Relaxed surfaces of Ag2Ga (P-62m)

Miller indices refer to the conventional cell with roughly a = 7.7 Å, c = 2.9 Å. A slab's termination, or an adsorbate's site, needn't be the most stable one. Unless it was free, the lattice is the bulk crystal's, which may come from another functional.

A (11-21) slab (24 Ag and 12 Ga atoms), relaxed in RPBE with the first 18 atoms held:
36
Lattice="8.4864 0 0 -2.6728 8.0545 0 0 0 22.7449" pbc="T T F"
Ga 1.047 1.45 9.584
Ag 5.203 7.209 9.846
Ag 3.838 1.734 10.05
Ag 0.437 4.189 10.05
Ag 3.439 4.765 10.244
Ag 6.842 1.975 10.447
Ag -0.28 7.116 10.447
Ga 6.337 4.861 10.776
Ga 2.617 7.545 10.776
Ga 2.094 2.901 11.968
Ag 0.437 0.605 12.23
Ag 4.885 3.184 12.434
Ag 1.483 5.639 12.434
Ag 4.486 6.215 12.628
Ag 3.439 0.512 12.831
Ag -0.597 3.426 12.831
Ga 6.337 0.941 13.161
Ga -1.102 6.311 13.161
Ga 5.798 8.033 7.219
Ag 4.147 5.746 7.521
Ag 2.712 0.239 7.674
Ag -0.628 2.649 7.674
Ag 2.386 3.306 7.945
Ga 5.237 3.295 8.032
Ga 1.478 6.008 8.032
Ag 5.738 0.451 8.056
Ag -1.379 5.588 8.056
Ga 3.135 4.343 14.682
Ag 1.508 2.089 14.756
Ag 5.891 4.658 14.826
Ag 2.565 7.059 14.826
Ag 5.592 7.747 15.011
Ag 4.533 1.959 15.18
Ag 0.432 4.919 15.18
Ga 7.31 2.349 15.491
Ga -0.073 7.678 15.491

A (11-21) slab (24 Ag and 12 Ga atoms), relaxed in RPBE with the first 18 atoms held:
36
Lattice="8.4864 0 0 -2.6728 8.0545 0 0 0 22.7449" pbc="T T F"
Ga 5.798 8.033 5.969
Ag 4.147 5.746 6.271
Ag 2.712 0.239 6.424
Ag -0.628 2.649 6.424
Ag 2.386 3.306 6.695
Ag 5.738 0.451 6.806
Ga 5.237 3.295 6.782
Ag -1.379 5.588 6.806
Ga 1.478 6.008 6.782
Ga 1.047 1.45 8.334
Ag 5.203 7.209 8.596
Ag 3.838 1.734 8.8
Ag 0.437 4.189 8.8
Ag 3.439 4.765 8.994
Ag 6.842 1.975 9.197
Ag -0.28 7.116 9.197
Ga 6.337 4.861 9.526
Ga 2.617 7.545 9.526
Ga 2.116 2.932 10.78
Ag 0.459 0.636 11.001
Ag 4.883 3.179 11.15
Ag 1.479 5.636 11.15
Ag 3.411 0.519 11.523
Ag -0.581 3.401 11.523
Ag 4.461 6.181 11.454
Ga 6.304 0.851 11.917
Ga -1.178 6.251 11.917
Ag 1.485 2.058 13.537
Ga 3.109 4.307 13.453
Ag 5.864 4.593 13.599
Ag 2.512 7.012 13.599
Ag 5.57 7.717 13.774
Ag 4.506 1.916 13.899
Ag 0.399 4.88 13.899
Ga 7.289 2.312 14.2
Ga -0.101 7.646 14.2

A (11-21) slab with H added as an adsorbate (24 Ag, 12 Ga and 1 H atoms), relaxed in RPBE with the first 18 atoms held:
37
Lattice="8.4864 0 0 -2.6728 8.0545 0 0 0 22.7449" pbc="T T F"
Ga 7.31 2.349 6.004
Ga -0.073 7.678 6.004
Ag 4.533 1.959 6.315
Ag 0.432 4.919 6.315
Ag 5.592 7.747 6.484
Ag 1.508 2.089 6.739
Ag 5.891 4.658 6.669
Ag 2.565 7.059 6.669
Ga 3.135 4.343 6.813
Ga 6.337 0.941 8.334
Ga -1.102 6.311 8.334
Ag 3.439 0.512 8.664
Ag -0.597 3.426 8.664
Ag 4.486 6.215 8.867
Ag 4.885 3.184 9.061
Ag 1.483 5.639 9.061
Ag 0.437 0.605 9.265
Ga 2.094 2.901 9.526
Ga 6.363 4.86 10.685
Ga 2.581 7.508 10.751
Ag 6.818 1.972 11.001
Ag -0.246 7.175 11.108
Ag 3.432 4.736 11.177
Ag 3.879 1.753 11.421
Ag 0.439 4.274 11.512
Ag 5.194 7.197 11.483
Ga 1.041 1.492 11.851
Ag 5.751 0.514 13.429
Ga 5.223 3.396 13.352
Ag -1.383 5.737 13.443
Ga 1.428 6.101 13.503
Ag 2.356 3.387 13.614
Ag -0.682 2.729 13.753
Ag 4.11 5.821 13.851
Ag 2.753 0.382 13.96
Ga 8.427 0.041 14.111
H 2.792 2.044 14.776

A (11-21) slab with H added as an adsorbate (24 Ag, 12 Ga and 1 H atoms), relaxed in RPBE with the first 18 atoms held:
37
Lattice="8.4864 0 0 -2.6728 8.0545 0 0 0 22.7449" pbc="T T F"
Ga 5.798 8.033 5.969
Ag 4.147 5.746 6.271
Ag 2.712 0.239 6.424
Ag -0.628 2.649 6.424
Ag 2.386 3.306 6.695
Ag 5.738 0.451 6.806
Ga 5.237 3.295 6.782
Ag -1.379 5.588 6.806
Ga 1.478 6.008 6.782
Ga 1.047 1.45 8.334
Ag 5.203 7.209 8.596
Ag 3.838 1.734 8.8
Ag 0.437 4.189 8.8
Ag 3.439 4.765 8.994
Ag 6.842 1.975 9.197
Ag -0.28 7.116 9.197
Ga 6.337 4.861 9.526
Ga 2.617 7.545 9.526
Ga 2.122 2.921 10.725
Ag 0.433 0.654 10.961
Ag 4.893 3.177 11.119
Ag 1.479 5.636 11.127
Ag 4.472 6.216 11.416
Ag 3.404 0.513 11.526
Ag -0.558 3.417 11.504
Ga -1.163 6.276 11.841
Ga 6.315 0.892 11.884
Ga 3.135 4.324 13.231
Ag 1.436 2.136 13.504
Ag 5.879 4.642 13.551
Ag 2.528 7.052 13.555
Ag 5.491 7.755 13.773
Ag 4.47 1.959 13.853
Ag 0.388 4.85 13.884
Ga -0.26 7.778 14.106
Ga 7.22 2.353 14.193
H 0.907 6.559 14.764

A (11-21) slab with H added as an adsorbate (24 Ag, 12 Ga and 1 H atoms), relaxed in RPBE with the first 18 atoms held:
37
Lattice="8.4864 0 0 -2.6728 8.0545 0 0 0 22.7449" pbc="T T F"
Ga 7.31 2.349 6.004
Ga -0.073 7.678 6.004
Ag 4.533 1.959 6.315
Ag 0.432 4.919 6.315
Ag 5.592 7.747 6.484
Ag 1.508 2.089 6.739
Ag 5.891 4.658 6.669
Ag 2.565 7.059 6.669
Ga 3.135 4.343 6.813
Ga 6.337 0.941 8.334
Ga -1.102 6.311 8.334
Ag 3.439 0.512 8.664
Ag -0.597 3.426 8.664
Ag 4.486 6.215 8.867
Ag 4.885 3.184 9.061
Ag 1.483 5.639 9.061
Ag 0.437 0.605 9.265
Ga 2.094 2.901 9.526
Ga 6.305 4.807 10.719
Ga 2.577 7.498 10.719
Ag 6.833 1.956 10.973
Ag -0.296 7.101 10.973
Ag 3.442 4.769 11.138
Ag 3.899 1.732 11.426
Ag 0.416 4.246 11.426
Ag 5.209 7.217 11.593
Ga 1.031 1.429 11.966
Ag 5.789 0.456 13.391
Ag -1.391 5.638 13.391
Ag 2.391 3.313 13.463
Ga 5.203 3.277 13.453
Ga 1.472 5.971 13.453
Ag 2.788 0.219 13.7
Ag -0.67 2.715 13.7
Ag 4.135 5.729 13.879
Ga 5.76 7.981 14.271
H 0.187 0.259 15.809

A (11-21) slab with S added as an adsorbate (24 Ag, 12 Ga and 1 S atoms), relaxed in RPBE with the first 18 atoms held:
37
Lattice="8.4864 0 0 -2.6728 8.0545 0 0 0 22.7449" pbc="T T F"
Ga 5.798 8.033 5.969
Ag 4.147 5.746 6.271
Ag 2.712 0.239 6.424
Ag -0.628 2.649 6.424
Ag 2.386 3.306 6.695
Ag 5.738 0.451 6.806
Ga 5.237 3.295 6.782
Ag -1.379 5.588 6.806
Ga 1.478 6.008 6.782
Ga 1.047 1.45 8.334
Ag 5.203 7.209 8.596
Ag 3.838 1.734 8.8
Ag 0.437 4.189 8.8
Ag 3.439 4.765 8.994
Ag 6.842 1.975 9.197
Ag -0.28 7.116 9.197
Ga 6.337 4.861 9.526
Ga 2.617 7.545 9.526
Ga 2.133 2.926 10.699
Ag 0.45 0.641 10.922
Ag 4.912 3.161 11.089
Ag 1.484 5.639 11.163
Ag 4.487 6.22 11.409
Ag -0.537 3.42 11.523
Ag 3.419 0.497 11.572
Ga 6.343 0.908 11.845
Ga -1.119 6.298 11.918
Ga 3.127 4.348 13.203
Ag 1.49 2.128 13.452
Ag 5.861 4.653 13.53
Ag 2.702 7.119 13.578
Ag 5.595 7.795 13.732
Ag 4.502 2.02 13.847
Ag 0.333 4.744 13.953
Ga 7.236 2.343 14.179
Ga -0.209 7.89 14.319
S 1.156 6.563 15.537

A (11-21) slab with S added as an adsorbate (24 Ag, 12 Ga and 1 S atoms), relaxed in RPBE with the first 18 atoms held:
37
Lattice="8.4864 0 0 -2.6728 8.0545 0 0 0 22.7449" pbc="T T F"
Ga 7.31 2.349 6.004
Ga -0.073 7.678 6.004
Ag 4.533 1.959 6.315
Ag 0.432 4.919 6.315
Ag 5.592 7.747 6.484
Ag 1.508 2.089 6.739
Ag 5.891 4.658 6.669
Ag 2.565 7.059 6.669
Ga 3.135 4.343 6.813
Ga 6.337 0.941 8.334
Ga -1.102 6.311 8.334
Ag 3.439 0.512 8.664
Ag -0.597 3.426 8.664
Ag 4.486 6.215 8.867
Ag 4.885 3.184 9.061
Ag 1.483 5.639 9.061
Ag 0.437 0.605 9.265
Ga 2.094 2.901 9.526
Ga 6.313 4.874 10.673
Ga 2.638 7.527 10.673
Ag 6.833 2.038 11.085
Ag -0.218 7.127 11.085
Ag 3.462 4.796 11.203
Ag 3.881 1.73 11.461
Ag 0.42 4.228 11.461
Ag 5.241 7.262 11.579
Ga 1.059 1.467 11.805
Ag 5.758 0.448 13.405
Ga 5.264 3.303 13.39
Ag -1.388 5.606 13.405
Ga 1.477 6.036 13.39
Ag 2.407 3.334 13.528
Ag 2.814 0.228 13.851
Ag -0.67 2.743 13.851
Ag 4.13 5.722 13.911
Ga 5.675 7.863 14.322
S 1.081 1.498 15.339

A (11-21) slab with C added as an adsorbate (24 Ag, 1 C and 12 Ga atoms), relaxed in RPBE with the first 20 atoms held:
37
Lattice="8.4864 0 0 -2.6728 8.0545 0 0 0 22.7449" pbc="T T F"
Ga 7.31 2.349 6.004
Ga -0.073 7.678 6.004
Ag 4.533 1.959 6.315
Ag 0.432 4.919 6.315
Ag 5.592 7.747 6.484
Ag 1.508 2.089 6.739
Ag 5.891 4.658 6.669
Ag 2.565 7.058 6.669
Ga 3.135 4.343 6.813
Ga 6.337 0.941 8.334
Ga -1.102 6.311 8.334
Ag 3.439 0.512 8.664
Ag -0.597 3.426 8.664
Ag 4.486 6.215 8.867
Ag 4.885 3.184 9.061
Ag 1.483 5.639 9.061
Ag 0.437 0.605 9.265
Ga 2.094 2.901 9.526
Ga 6.337 4.861 10.718
Ga 2.617 7.545 10.718
Ag 6.855 2.039 11.054
Ag -0.224 7.148 11.054
Ag 3.447 4.776 11.247
Ag 3.909 1.78 11.465
Ag 0.458 4.271 11.465
Ag 5.202 7.207 11.515
Ga 1.059 1.468 11.766
Ag 5.831 0.514 13.401
Ga 5.237 3.385 13.392
Ag -1.348 5.696 13.401
Ga 1.564 6.037 13.392
Ag 2.457 3.404 13.715
C 1.129 1.564 13.814
Ag 2.963 0.242 13.865
Ag -0.703 2.888 13.865
Ag 4.213 5.837 13.955
Ga 5.797 8.031 14.202

A (11-21) slab with C added as an adsorbate (24 Ag, 1 C and 12 Ga atoms), relaxed in RPBE with the first 19 atoms held:
37
Lattice="8.4864 0 0 -2.6728 8.0545 0 0 0 22.7449" pbc="T T F"
Ga 5.798 8.032 5.969
Ag 4.147 5.746 6.271
Ag 2.712 0.239 6.424
Ag -0.628 2.649 6.424
Ag 2.386 3.306 6.695
Ag 5.738 0.451 6.806
Ga 5.237 3.295 6.781
Ag -1.379 5.588 6.806
Ga 1.478 6.008 6.781
Ga 1.047 1.45 8.334
Ag 5.203 7.209 8.596
Ag 3.838 1.734 8.8
Ag 0.437 4.189 8.8
Ag 3.439 4.765 8.994
Ag 6.842 1.975 9.197
Ag -0.28 7.116 9.197
Ga 6.337 4.861 9.526
Ga 2.617 7.545 9.526
Ga 2.094 2.901 10.718
Ag 0.471 0.578 10.981
Ag 4.862 3.183 11.136
Ag 1.505 5.63 11.224
Ag 4.453 6.179 11.425
Ag 3.42 0.497 11.527
Ag -0.546 3.404 11.485
Ga 6.336 0.897 11.747
Ga -1.127 6.248 11.859
Ga 3.118 4.273 13.338
Ag 1.555 1.959 13.476
Ag 5.893 4.575 13.542
C 6.404 0.773 13.796
Ag 2.511 6.939 13.83
Ag 5.644 7.56 13.814
Ag 4.42 1.922 13.92
Ag 0.44 4.785 13.941
Ga 7.438 2.42 14.214
Ga -0.137 7.499 14.261
